Relaxed structures: Fm-3m Al(100) on I-42m Cu2CdGeTe4(001)

5 cells of Al(100) on 1 of Cu2CdGeTe4(001), with [031] along [100]; the film is strained by −2.2% and −2.2% in the plane and +2.6% along its normal. The learned potential PET-MAD placed the film on the substrate, for up to three pairs of terminations. DFT then relaxed up to 6 Å on each side of the interface, with the rest of the substrate held and the rest of the film rigid, and the same atoms of each slab alone.

The strained slab of Fm-3m Al(100) alone (Al30), relaxed in r2SCAN+rVV10:
30
Lattice="6.1527 0 0 0 6.1527 0 0 0 24" pbc="T T F"
Al 5.521 1.228 6.974
Al 1.829 2.459 6.974
Al 4.29 3.689 6.974
Al 0.599 4.92 6.974
Al 3.06 6.15 6.974
Al 1.214 0.613 9.001
Al 3.675 1.843 9.001
Al 6.136 3.074 9.001
Al 2.445 4.304 9.001
Al 4.906 5.535 9.001
Al 5.521 1.228 11.011
Al 1.83 2.459 11.011
Al 4.291 3.689 11.011
Al 0.599 4.92 11.011
Al 3.06 6.15 11.011
Al 1.215 0.613 13.022
Al 3.676 1.843 13.022
Al 6.137 3.074 13.022
Al 2.445 4.304 13.022
Al 4.906 5.535 13.022
Al 5.519 1.227 15.074
Al 1.827 2.457 15.074
Al 4.288 3.688 15.074
Al 0.596 4.918 15.074
Al 3.058 6.149 15.074
Al 1.212 0.611 17.136
Al 3.674 1.841 17.136
Al 6.135 3.072 17.136
Al 2.443 4.302 17.136
Al 4.904 5.533 17.136
